Relaxed structures from a DFT study of interstitial H in amorphous In-Ga-Zn oxide (In:Ga:Zn = 3:2:1)

They can include metastable forms and reference structures, such as a clean host or a free molecule. Learned potentials proposed many of the starting structures, and made any amorphous part.

A periodic cell (Ga24HIn36O102Zn12, charge +1), relaxed in HSE06:
175
Lattice="13.0886 0 0 0 13.0886 0 0 0 13.0886" pbc="T T T"
O 2.799 0.603 0.041
O 5.105 2.912 0.044
O 8.302 9.932 0.054
O 3.006 10.784 0.223
O 3.779 5.341 0.33
Ga 7.598 8.265 0.373
O 10.597 0.358 0.494
In 12.613 7.336 0.517
O 3.245 8.113 0.608
O 10.786 8.311 0.844
O 0.079 1.16 0.909
O 11.672 5.383 1.079
In 7.139 11.514 1.1
O 8.031 4.731 1.207
O 0.482 9.161 1.203
O 5.446 10.34 1.155
Ga 1.812 1.474 1.344
Ga 8.411 2.852 1.356
O 10.219 3.108 1.374
Zn 4.682 6.869 1.351
O 5.635 0.116 1.452
In 3.728 12.248 1.504
O 2.194 3.279 1.572
In 4.303 3.836 1.735
Zn 11.528 1.786 1.792
In 0.705 4.733 1.752
O 10.966 10.852 1.816
O 7.816 7.607 2.115
Zn 2.122 8.383 2.194
Zn 10.182 12.507 2.319
O 5.522 5.443 2.375
Ga 7.292 5.843 2.545
O 0.827 6.676 2.47
O 2.713 0.622 2.673
In 9.858 8.146 2.717
O 8.348 11.943 2.659
In 10.611 4.515 2.805
In 12.634 10.143 2.819
O 7.716 2.238 2.92
Zn 4.984 9.627 2.931
Zn 6.02 1.271 3.041
O 12.525 3.635 3.017
O 4.075 7.946 3.147
O 11.333 0.637 3.337
O 3.748 11.134 3.31
O 4.653 2.715 3.533
O 10.025 6.264 3.54
O 1.251 9.108 3.805
O 0.517 11.755 3.77
O 11.281 9.042 3.971
Ga 12.867 0.259 4.198
O 6.315 10.444 4.152
O 7.386 5.307 4.304
Ga 7.703 12.011 4.388
In 3.05 1.531 4.535
O 0.918 1.716 4.548
In 0.774 7.088 4.508
O 6.054 13.02 4.465
O 9.805 3.528 4.553
Ga 8.478 2.199 4.704
Ga 0.19 3.41 4.66
O 1.21 4.919 4.843
Ga 4.041 7.247 4.849
O 8.77 8.292 4.778
In 2.165 10.778 4.75
O 8.837 0.371 4.907
In 5.745 4.115 4.906
O 4.051 5.356 4.872
Ga 4.829 11.673 4.877
In 8.897 6.251 5.353
O 3.249 12.744 5.44
O 6.818 2.46 5.517
In 7.001 9.067 5.508
In 10.257 9.565 5.679
O 8.487 10.89 5.734
O 2.455 7.474 5.763
O 5.609 7.491 5.754
O 4.043 10.244 5.821
Ga 2.71 4.703 5.926
O 12.32 0.168 6.012
O 2.949 2.881 6.192
O 12.332 3.259 6.221
O 12.832 7.457 6.219
Ga 10.537 3.656 6.335
In 10.237 0.097 6.386
Zn 6.057 1.002 6.54
O 10.435 5.487 6.496
O 1.041 10.494 6.546
O 9.508 2.197 6.717
O 11.112 11.12 6.693
O 6.027 12.191 7.01
O 5.767 4.612 7.056
Ga 12.853 11.682 7.144
Ga 6.097 6.428 7.221
O 7.879 6.799 7.155
In 0.089 1.659 7.313
Ga 11.493 6.797 7.307
In 1.273 8.568 7.258
O 10.363 8.295 7.436
Zn 3.022 12.549 7.391
O 6.787 9.464 7.538
Zn 5.032 10.355 7.482
O 2.487 5.221 7.666
O 4.211 0.993 7.817
In 7.829 11.383 7.798
O 1.129 12.926 7.827
O 9.189 12.958 8.167
O 6.675 1.74 8.414
Zn 0.694 4.854 8.425
O 11.628 1.131 8.538
In 3.045 2.562 8.474
O 1.004 2.979 8.629
Ga 6.137 3.557 8.568
In 8.296 8.227 8.637
In 8.77 2.042 8.704
O 12.263 5.931 8.7
O 5.378 6.96 8.801
O 2.722 8.492 8.78
O 12.92 8.632 8.823
O 3.906 11.3 8.761
O 10.406 3.655 8.94
In 3.345 6.484 9.028
In 11.165 9.665 9.025
O 9.15 10.176 9.012
O 12.259 11.487 9.03
O 7.792 3.972 9.231
In 5.406 13.08 9.229
O 4.558 3.653 9.571
O 6.869 11.748 9.648
Ga 9.306 4.872 9.734
O 9.402 6.704 9.744
In 10.636 12.678 9.75
Ga 3.181 9.978 9.862
In 0.861 12.601 9.949
O 2.332 0.997 10.009
In 11.548 2.399 10.193
O 1.495 5.758 10.192
In 13.003 7.182 10.267
O 9.685 1.355 10.524
O 7.434 8.694 10.527
O 1.752 10.853 10.622
In 5.801 7.491 10.895
O 4.007 6.334 10.981
In 7.988 10.725 11.024
O 12.443 0.537 11.052
O 4.928 0.874 11.077
O 10.814 9.025 11.075
O 4.344 9.26 11.122
Zn 0.999 4.283 11.395
Ga 9.973 7.436 11.37
O 9.861 11.661 11.421
Ga 3.205 1.325 11.532
O 6.53 5.451 11.536
O 12.317 3.593 11.648
In 4.737 4.388 11.656
O 9.526 4.569 11.66
O 11.574 6.495 11.715
O 2.647 3.208 11.807
O 0.892 8.105 11.894
Zn 9.126 0.522 12.271
In 2.496 6.72 12.328
O 7.391 12.47 12.386
Ga 11.201 4.787 12.485
Ga 8.027 5.268 12.514
In 1.191 10.141 12.534
O 8.653 7.027 12.573
O 12.59 11.319 12.597
In 6.135 1.115 12.728
Ga 12.255 0.014 12.827
H 2.62 3.331 12.777
O 7.957 2.033 12.924
In 10.696 10.267 12.913
O 0.9 5.562 12.958
O 5.83 7.947 13.049
Ga 4.356 9.482 12.975

A periodic cell (Ga24HIn36O102Zn12, charge +1), relaxed in r2SCAN:
175
Lattice="13.0886 0 0 0 13.0886 0 0 0 13.0886" pbc="T T T"
O 2.785 0.55 0.004
O 8.31 9.966 0.023
O 5.213 2.968 0.146
O 2.994 10.791 0.238
H 2.397 3.427 0.376
Ga 7.581 8.3 0.351
O 10.581 0.314 0.5
O 3.77 5.386 0.475
In 12.587 7.352 0.517
O 3.247 8.14 0.65
O 10.742 8.3 0.793
O 0.048 1.177 0.881
O 11.632 5.375 1.09
In 7.142 11.54 1.085
O 8.056 4.737 1.193
O 0.466 9.174 1.227
O 5.426 10.383 1.172
Ga 1.793 1.388 1.292
Ga 8.396 2.865 1.363
O 10.218 3.087 1.365
O 2.171 3.271 1.361
Zn 4.738 6.932 1.412
O 5.655 0.146 1.466
In 3.764 12.242 1.522
Zn 11.498 1.767 1.785
In 4.494 3.943 1.814
In 0.621 4.762 1.764
O 10.847 10.742 1.917
O 7.756 7.767 2.123
Zn 2.13 8.412 2.216
Zn 10.178 12.486 2.334
O 5.685 5.565 2.397
O 0.781 6.705 2.472
Ga 7.506 5.914 2.615
O 2.704 0.658 2.671
In 9.804 8.241 2.685
O 8.341 11.978 2.655
In 10.557 4.494 2.825
In 12.618 10.119 2.854
Zn 6.044 1.302 3.046
O 7.717 2.307 2.964
O 12.498 3.626 3.027
Zn 4.99 9.65 2.958
O 4.066 7.973 3.179
O 11.325 0.624 3.327
O 9.581 6.207 3.28
O 3.774 11.162 3.344
O 4.641 2.74 3.562
O 0.53 11.755 3.736
O 1.265 9.109 3.832
O 11.331 8.892 4
Ga 12.867 0.251 4.178
O 6.325 10.461 4.166
O 7.341 5.319 4.393
Ga 7.707 12.045 4.39
O 6.06 13.053 4.436
O 0.888 1.73 4.544
In 0.744 7.109 4.524
In 3.037 1.534 4.557
O 9.82 3.601 4.641
Ga 0.134 3.423 4.692
Ga 8.497 2.245 4.778
O 1.172 4.93 4.823
O 8.79 8.275 4.807
In 2.191 10.795 4.755
O 8.855 0.394 4.908
O 4.011 5.334 4.853
Ga 4.034 7.237 4.866
In 5.742 4.121 4.956
Ga 4.887 11.684 4.984
In 8.887 6.22 5.383
In 6.996 9.057 5.504
O 3.246 12.743 5.46
O 6.806 2.453 5.57
In 10.274 9.555 5.685
O 8.498 10.897 5.727
O 2.447 7.407 5.805
O 5.597 7.481 5.781
O 4.034 10.205 5.841
Ga 2.662 4.718 5.933
O 12.338 0.135 5.988
O 2.814 2.87 6.224
O 12.826 7.51 6.248
O 12.327 3.276 6.278
In 10.252 0.122 6.41
O 10.523 5.558 6.431
O 1.052 10.499 6.549
Zn 6.006 1.002 6.564
Ga 10.538 3.7 6.557
O 9.458 2.214 6.716
O 11.112 11.105 6.732
O 5.952 12.136 6.867
O 5.716 4.615 7.087
O 7.879 6.763 7.203
Ga 12.86 11.676 7.152
In 0.146 1.646 7.26
Ga 6.085 6.425 7.251
In 1.295 8.575 7.282
Ga 11.502 6.855 7.351
Zn 3.028 12.55 7.4
O 10.332 8.32 7.471
O 6.767 9.457 7.547
Zn 4.995 10.301 7.52
O 2.456 5.121 7.711
O 4.192 1.022 7.803
In 7.781 11.399 7.761
O 1.144 12.928 7.824
O 9.151 12.964 8.174
O 11.596 1.128 8.431
O 6.626 1.73 8.447
In 2.996 2.606 8.514
Zn 0.645 4.834 8.478
Ga 6.11 3.565 8.598
In 8.72 2.016 8.71
O 12.226 5.929 8.732
In 8.287 8.24 8.654
O 0.88 2.948 8.752
O 10.422 3.722 8.766
O 5.35 6.95 8.829
O 2.735 8.469 8.804
O 12.899 8.633 8.828
O 3.884 11.307 8.774
In 11.144 9.697 9.037
O 9.112 10.221 9.026
O 12.279 11.503 9.044
In 3.322 6.421 9.075
O 7.799 3.966 9.214
In 5.316 0.039 9.3
O 4.525 3.704 9.568
O 6.799 11.776 9.598
Ga 9.314 4.889 9.694
O 9.408 6.721 9.749
In 10.65 12.715 9.739
Ga 3.172 9.965 9.88
O 2.387 0.982 9.997
In 0.898 12.606 9.956
In 11.642 2.457 10.056
O 1.481 5.747 10.2
In 13 7.184 10.289
O 9.739 1.434 10.502
O 7.412 8.708 10.541
O 1.728 10.829 10.629
In 5.788 7.468 10.913
O 12.45 0.561 11.013
O 3.979 6.332 11.048
In 7.961 10.761 10.987
O 4.909 0.999 11.106
O 10.788 9.047 11.081
O 4.343 9.269 11.129
Zn 1.081 4.213 11.421
Ga 9.956 7.449 11.397
O 9.848 11.717 11.412
O 6.48 5.413 11.538
Ga 3.166 1.46 11.559
O 12.327 3.626 11.587
O 9.519 4.563 11.613
In 4.638 4.356 11.717
O 11.556 6.503 11.732
O 2.704 3.258 11.849
O 0.881 8.109 11.924
Zn 9.138 0.541 12.242
O 7.364 12.485 12.342
In 2.485 6.722 12.405
Ga 11.19 4.776 12.467
Ga 7.996 5.243 12.495
O 8.606 7.02 12.565
In 1.174 10.155 12.558
O 12.55 11.327 12.644
In 6.142 1.148 12.74
Ga 12.229 0.034 12.786
O 7.994 2.028 12.92
In 10.646 10.287 12.924
O 0.875 5.545 12.965
O 5.808 7.989 13.045
Ga 4.354 9.496 12.984

A periodic cell (Ga24HIn36O102Zn12, charge +1), relaxed in HSE06:
175
Lattice="13.0886 0 0 0 13.0886 0 0 0 13.0886" pbc="T T T"
O 2.774 0.553 0.003
O 8.296 9.968 0.031
O 5.222 2.976 0.124
O 2.975 10.785 0.25
H 2.389 3.426 0.379
Ga 7.575 8.308 0.367
O 10.572 0.298 0.51
O 3.768 5.379 0.475
In 12.59 7.368 0.501
O 3.243 8.136 0.648
O 10.747 8.297 0.808
O 0.044 1.117 0.928
O 11.644 5.404 1.091
In 7.122 11.539 1.08
O 8.067 4.736 1.212
O 0.459 9.167 1.225
O 5.414 10.386 1.17
Ga 1.788 1.387 1.295
Ga 8.408 2.863 1.348
O 2.142 3.27 1.349
O 5.634 0.138 1.438
O 10.229 3.087 1.365
Zn 4.733 6.934 1.415
In 3.748 12.242 1.516
Zn 11.479 1.735 1.791
In 4.526 3.948 1.791
In 0.636 4.786 1.759
O 10.886 10.762 1.89
O 7.781 7.748 2.126
Zn 2.118 8.41 2.214
Zn 10.165 12.466 2.346
O 5.698 5.566 2.38
O 0.81 6.702 2.492
Ga 7.507 5.906 2.628
O 2.741 0.675 2.655
In 9.816 8.204 2.689
O 8.321 11.944 2.651
In 10.576 4.517 2.787
O 7.699 2.278 2.922
In 12.617 10.121 2.858
Zn 6.01 1.293 3.021
O 12.514 3.692 3.04
Zn 4.974 9.671 2.963
O 4.078 7.98 3.18
O 11.317 0.609 3.349
O 9.597 6.196 3.316
O 3.751 11.175 3.346
O 4.649 2.765 3.537
O 1.249 9.123 3.824
O 0.507 11.755 3.775
O 11.29 8.928 3.986
Ga 12.868 0.268 4.198
O 6.308 10.46 4.184
O 7.35 5.307 4.401
Ga 7.675 12.023 4.381
O 6.042 13.047 4.415
In 3.052 1.54 4.544
O 0.92 1.741 4.475
O 9.815 3.523 4.533
In 0.796 7.104 4.531
Ga 8.456 2.211 4.704
Ga 0.196 3.426 4.673
O 1.228 4.926 4.837
O 8.771 8.282 4.822
In 2.176 10.793 4.762
O 8.821 0.383 4.891
O 4.05 5.368 4.872
Ga 4.053 7.261 4.872
In 5.742 4.122 4.969
Ga 4.859 11.704 4.975
In 8.85 6.26 5.405
O 6.808 2.452 5.547
In 6.995 9.08 5.522
O 3.237 12.766 5.465
In 10.262 9.556 5.685
O 8.493 10.897 5.721
O 2.465 7.488 5.781
O 5.609 7.504 5.798
Ga 2.716 4.713 5.94
O 4.018 10.249 5.852
O 12.332 0.209 6.014
O 2.95 2.885 6.198
O 12.34 3.268 6.227
O 12.846 7.474 6.236
In 10.235 0.101 6.347
Ga 10.544 3.668 6.304
O 10.487 5.518 6.399
Zn 6.038 1.005 6.583
O 1.036 10.498 6.554
O 11.124 11.155 6.607
O 9.512 2.219 6.705
O 5.991 12.143 6.864
O 5.75 4.624 7.091
Ga 12.846 11.689 7.137
O 7.872 6.786 7.223
In 0.078 1.667 7.341
Ga 6.08 6.438 7.267
Ga 11.503 6.815 7.312
In 1.28 8.58 7.282
Zn 3.012 12.55 7.413
O 10.367 8.307 7.452
Zn 5.01 10.338 7.516
O 6.78 9.474 7.552
O 2.467 5.241 7.669
O 4.22 0.986 7.832
In 7.805 11.404 7.758
O 1.116 12.925 7.837
O 9.178 12.972 8.13
O 6.669 1.738 8.437
Zn 0.684 4.851 8.444
In 3.043 2.559 8.509
O 11.618 1.147 8.56
O 1.002 2.978 8.639
Ga 6.126 3.563 8.598
In 8.771 2.059 8.694
O 12.239 5.921 8.7
In 8.282 8.249 8.667
O 5.344 6.955 8.844
O 2.718 8.492 8.803
O 12.912 8.621 8.849
O 3.899 11.311 8.789
O 10.395 3.672 8.953
O 9.139 10.204 9.002
O 12.23 11.485 9.011
In 3.314 6.466 9.079
In 11.155 9.653 9.069
O 7.786 3.979 9.239
In 5.354 0.032 9.31
O 4.54 3.671 9.562
O 6.837 11.781 9.594
In 10.613 12.684 9.725
Ga 9.292 4.886 9.753
O 9.386 6.72 9.767
Ga 3.16 9.982 9.884
O 2.35 0.977 10.006
In 0.859 12.608 9.956
In 11.536 2.412 10.215
O 1.476 5.737 10.194
In 13.005 7.154 10.279
O 9.676 1.358 10.518
O 7.388 8.722 10.53
O 1.715 10.846 10.631
In 5.779 7.474 10.926
O 3.966 6.332 11.045
In 7.955 10.751 10.994
O 12.437 0.528 11.063
O 4.899 0.97 11.106
O 10.77 9.037 11.095
O 4.32 9.272 11.138
Zn 1.087 4.214 11.428
Ga 9.95 7.438 11.403
O 9.837 11.68 11.406
Ga 3.154 1.445 11.551
O 6.461 5.431 11.571
O 12.332 3.612 11.651
In 4.628 4.356 11.704
O 9.506 4.59 11.675
O 11.559 6.504 11.723
O 2.713 3.25 11.838
O 0.879 8.102 11.916
Zn 9.115 0.498 12.258
O 7.344 12.468 12.344
In 2.489 6.727 12.41
Ga 11.195 4.793 12.482
Ga 7.977 5.27 12.526
O 8.595 7.038 12.571
In 1.169 10.144 12.552
O 12.543 11.29 12.64
In 6.133 1.147 12.73
Ga 12.225 13.077 12.823
O 7.983 2 12.934
In 10.64 10.273 12.93
O 0.88 5.566 12.968
O 5.807 8 13.049
Ga 4.339 9.5 12.988

A periodic cell (Ga24HIn36O102Zn12, charge +1), relaxed in r2SCAN:
175
Lattice="13.0886 0 0 0 13.0886 0 0 0 13.0886" pbc="T T T"
O 2.829 0.671 0.068
O 5.242 3.036 0.219
O 2.985 10.829 0.21
Ga 7.583 8.305 0.311
O 10.582 0.283 0.504
O 3.717 5.401 0.534
In 12.587 7.322 0.521
O 3.216 8.164 0.623
O 10.74 8.278 0.75
O 0.052 1.212 0.853
O 11.627 5.335 1.077
O 5.43 10.376 1.145
In 7.128 11.552 1.064
O 8.126 4.747 1.162
O 0.444 9.171 1.217
Ga 1.779 1.486 1.344
H 6.13 4.986 1.271
Ga 8.4 2.851 1.376
O 10.213 3.042 1.416
Zn 4.696 6.941 1.387
O 5.636 0.148 1.464
In 3.725 12.263 1.533
Zn 11.52 1.751 1.804
In 4.087 3.774 1.78
In 0.632 4.724 1.78
O 2.058 3.233 1.899
O 10.785 10.65 1.958
O 5.839 5.43 2.086
O 7.786 7.813 2.094
Zn 2.102 8.403 2.178
Zn 10.185 12.452 2.32
O 0.753 6.696 2.456
Ga 7.681 5.978 2.598
O 8.336 11.984 2.63
O 2.62 0.59 2.705
In 9.831 8.327 2.659
In 10.555 4.487 2.832
Zn 5.019 9.645 2.933
In 12.628 10.107 2.86
Zn 6.048 1.306 3.037
O 7.708 2.327 2.979
O 12.45 3.622 3.078
O 4.186 7.908 3.129
O 9.578 6.228 3.241
O 11.356 0.571 3.315
O 3.791 11.136 3.332
O 4.645 2.719 3.54
O 1.304 9.09 3.805
O 0.53 11.722 3.76
O 11.371 8.853 4.013
Ga 12.88 0.223 4.204
O 6.349 10.451 4.155
O 7.238 5.442 4.33
Ga 7.714 12.038 4.372
O 6.07 13.046 4.419
In 3.031 1.528 4.543
In 0.742 7.096 4.508
O 0.871 1.699 4.707
Ga 0.141 3.425 4.706
O 9.719 3.694 4.674
Ga 8.497 2.242 4.795
O 1.181 4.927 4.84
O 4.037 5.338 4.765
Ga 4.055 7.241 4.846
O 8.805 8.256 4.795
In 2.213 10.778 4.753
O 8.867 0.392 4.881
In 5.745 4.088 4.925
Ga 4.903 11.675 4.976
In 8.874 6.177 5.372
In 7.015 9.045 5.495
O 3.264 12.729 5.454
O 6.804 2.442 5.578
In 10.29 9.516 5.689
O 8.532 10.905 5.714
O 2.464 7.404 5.76
O 5.583 7.508 5.803
O 4.052 10.184 5.823
Ga 2.706 4.724 5.898
O 12.301 0.066 5.994
O 2.945 2.892 6.191
O 12.844 7.49 6.244
O 12.304 3.271 6.278
In 10.234 0.075 6.398
O 10.517 5.563 6.438
O 1.065 10.465 6.541
Zn 5.992 0.986 6.564
Ga 10.533 3.703 6.598
O 9.469 2.19 6.701
O 11.12 11.031 6.787
O 5.963 12.113 6.839
O 5.748 4.623 7.036
In 0.15 1.618 7.208
Ga 6.087 6.432 7.243
O 7.881 6.761 7.185
Ga 12.871 11.637 7.153
In 1.317 8.542 7.277
Ga 11.521 6.842 7.354
Zn 3.036 12.535 7.395
O 10.335 8.293 7.476
O 6.78 9.447 7.537
Zn 5.002 10.288 7.507
O 2.47 5.149 7.672
O 4.207 0.998 7.806
In 7.783 11.386 7.753
O 1.149 12.903 7.798
O 9.162 12.946 8.174
O 11.622 1.118 8.43
O 6.638 1.725 8.434
In 3.032 2.599 8.513
Ga 6.14 3.57 8.547
Zn 0.68 4.808 8.469
In 8.728 1.995 8.701
O 0.931 2.914 8.681
O 10.439 3.712 8.731
O 12.251 5.898 8.723
In 8.291 8.229 8.652
O 5.37 6.92 8.842
O 2.749 8.435 8.803
O 12.901 8.607 8.808
O 3.89 11.285 8.764
In 11.149 9.692 9.006
O 9.108 10.209 9.024
In 3.345 6.378 9.089
O 12.295 11.49 9.052
O 7.824 3.966 9.185
In 5.313 0.039 9.323
O 4.562 3.742 9.505
O 6.796 11.773 9.587
Ga 9.341 4.888 9.659
O 9.418 6.716 9.743
In 10.669 12.709 9.741
Ga 3.171 9.944 9.867
In 0.906 12.587 9.935
O 2.426 0.909 9.986
In 11.662 2.444 10.038
O 1.504 5.73 10.202
In 13.023 7.165 10.272
O 9.753 1.433 10.495
O 7.409 8.702 10.539
O 1.721 10.8 10.617
In 5.792 7.46 10.918
O 12.462 0.544 11.01
In 7.964 10.764 10.973
O 4.926 1.035 11.112
O 3.995 6.316 11.074
O 10.796 9.055 11.062
O 4.348 9.265 11.123
Ga 9.981 7.455 11.389
O 9.849 11.718 11.407
Ga 3.16 1.454 11.549
O 12.361 3.619 11.549
Zn 1.133 4.177 11.472
O 2.781 3.26 11.647
O 9.563 4.543 11.574
O 6.485 5.391 11.581
In 4.643 4.33 11.702
O 11.572 6.498 11.715
O 0.877 8.095 11.922
Zn 9.136 0.541 12.241
O 7.358 12.509 12.331
Ga 11.235 4.77 12.435
Ga 8.056 5.228 12.447
In 2.466 6.702 12.396
O 8.614 7.017 12.537
In 1.165 10.143 12.548
O 12.548 11.327 12.694
Ga 12.24 0.043 12.788
In 6.128 1.183 12.765
O 7.993 2.041 12.918
In 10.649 10.281 12.912
O 0.86 5.524 12.969
O 5.803 7.971 13.049
Ga 4.337 9.519 12.968
O 8.309 9.974 13.086

A periodic cell (Ga24HIn36O102Zn12, charge +1), relaxed in HSE06:
175
Lattice="13.0886 0 0 0 13.0886 0 0 0 13.0886" pbc="T T T"
O 2.816 0.671 0.069
O 5.227 3.024 0.187
O 2.972 10.822 0.23
Ga 7.586 8.303 0.317
O 10.575 0.281 0.499
O 3.729 5.398 0.529
In 12.594 7.329 0.512
O 3.219 8.159 0.627
O 10.754 8.275 0.775
O 0.043 1.174 0.866
O 11.635 5.343 1.076
O 5.429 10.37 1.143
In 7.116 11.547 1.06
O 8.114 4.74 1.157
O 0.437 9.167 1.213
Ga 1.766 1.483 1.341
H 6.133 4.992 1.28
O 5.62 0.143 1.449
Ga 8.402 2.851 1.372
O 10.212 3.044 1.443
Zn 4.697 6.94 1.395
In 3.711 12.272 1.531
In 4.079 3.754 1.743
Zn 11.496 1.717 1.79
O 2.048 3.242 1.846
In 0.635 4.74 1.779
O 10.833 10.688 1.916
O 5.846 5.435 2.091
O 7.813 7.787 2.09
Zn 2.086 8.404 2.175
Zn 10.172 12.443 2.325
O 0.771 6.691 2.478
Ga 7.683 5.958 2.606
O 8.319 11.953 2.629
O 2.636 0.61 2.696
In 9.842 8.268 2.664
In 10.572 4.478 2.847
Zn 5.003 9.659 2.936
In 12.623 10.114 2.858
Zn 6.034 1.307 3.031
O 7.707 2.311 2.964
O 12.47 3.682 3.104
O 4.192 7.912 3.138
O 11.351 0.566 3.326
O 9.579 6.2 3.26
O 3.77 11.147 3.329
O 4.638 2.74 3.517
O 1.283 9.105 3.798
O 0.508 11.728 3.787
O 11.324 8.897 3.994
Ga 12.878 0.243 4.219
O 6.33 10.445 4.172
O 7.254 5.415 4.338
Ga 7.69 12.023 4.367
O 6.055 13.036 4.407
In 3.033 1.536 4.538
In 0.793 7.09 4.52
O 0.888 1.718 4.667
Ga 0.166 3.436 4.72
O 9.731 3.652 4.662
Ga 8.483 2.229 4.771
O 4.061 5.359 4.799
O 8.791 8.244 4.814
In 2.196 10.779 4.753
O 8.842 0.382 4.873
In 5.74 4.087 4.934
O 1.216 4.926 4.875
Ga 4.07 7.255 4.856
Ga 4.877 11.686 4.964
In 8.85 6.192 5.394
In 7.017 9.059 5.504
O 3.257 12.75 5.453
O 6.796 2.438 5.557
O 2.479 7.482 5.746
In 10.273 9.518 5.687
O 8.518 10.894 5.707
O 5.597 7.52 5.814
O 4.031 10.224 5.832
Ga 2.745 4.709 5.919
O 12.3 0.131 6.015
O 3.036 2.895 6.183
O 12.858 7.482 6.23
O 12.308 3.268 6.275
In 10.222 0.051 6.352
O 10.493 5.551 6.435
Ga 10.531 3.687 6.543
O 1.052 10.473 6.541
Zn 6.004 0.981 6.573
O 9.485 2.174 6.701
O 11.121 11.084 6.675
O 5.994 12.115 6.843
O 5.783 4.628 7.043
Ga 12.855 11.651 7.136
O 7.878 6.768 7.208
In 0.12 1.632 7.265
Ga 6.084 6.439 7.257
Ga 11.528 6.83 7.329
In 1.302 8.558 7.276
Zn 3.024 12.528 7.399
O 10.367 8.301 7.465
O 6.793 9.456 7.536
Zn 5.016 10.314 7.499
O 2.487 5.249 7.647
O 4.221 0.962 7.836
In 7.801 11.384 7.753
O 1.13 12.9 7.812
O 9.189 12.938 8.149
O 6.656 1.72 8.425
Zn 0.718 4.826 8.443
O 11.645 1.141 8.511
In 3.069 2.551 8.533
Ga 6.154 3.562 8.546
O 1.026 2.942 8.6
In 8.738 1.995 8.681
O 12.275 5.907 8.698
In 8.288 8.235 8.656
O 10.429 3.7 8.761
O 5.359 6.929 8.85
O 2.728 8.463 8.804
O 12.908 8.607 8.828
O 3.905 11.285 8.779
In 11.155 9.663 9.039
O 9.126 10.192 9.008
O 12.254 11.479 9.019
In 3.333 6.431 9.094
O 7.826 3.951 9.201
In 5.338 0.016 9.33
O 4.583 3.697 9.506
O 6.831 11.775 9.588
Ga 9.334 4.884 9.661
O 9.411 6.713 9.741
In 10.655 12.701 9.734
Ga 3.163 9.96 9.875
In 0.874 12.588 9.934
O 2.384 0.913 10.006
In 11.58 2.437 10.114
O 1.507 5.733 10.2
In 13.037 7.151 10.266
O 9.712 1.407 10.491
O 7.394 8.706 10.527
O 1.714 10.819 10.623
In 5.785 7.463 10.926
O 12.438 0.52 11.027
In 7.97 10.752 10.976
O 4.914 0.982 11.118
O 3.988 6.318 11.07
O 10.773 9.05 11.076
O 4.328 9.267 11.135
Ga 9.977 7.441 11.379
O 9.844 11.701 11.395
Zn 1.143 4.181 11.473
Ga 3.156 1.445 11.55
O 2.793 3.256 11.635
O 12.358 3.623 11.559
O 9.567 4.562 11.585
O 6.479 5.399 11.585
In 4.642 4.333 11.685
O 11.58 6.509 11.706
O 0.884 8.091 11.919
Zn 9.118 0.519 12.243
O 7.349 12.494 12.337
Ga 11.245 4.791 12.437
Ga 8.05 5.238 12.449
In 2.476 6.704 12.405
O 8.615 7.022 12.533
In 1.165 10.138 12.546
O 12.545 11.302 12.669
Ga 12.233 0.01 12.797
In 6.12 1.172 12.758
O 7.979 2.019 12.936
In 10.649 10.27 12.915
O 0.869 5.539 12.975
O 5.811 7.972 13.048
Ga 4.327 9.52 12.976
O 8.303 9.969 13.085
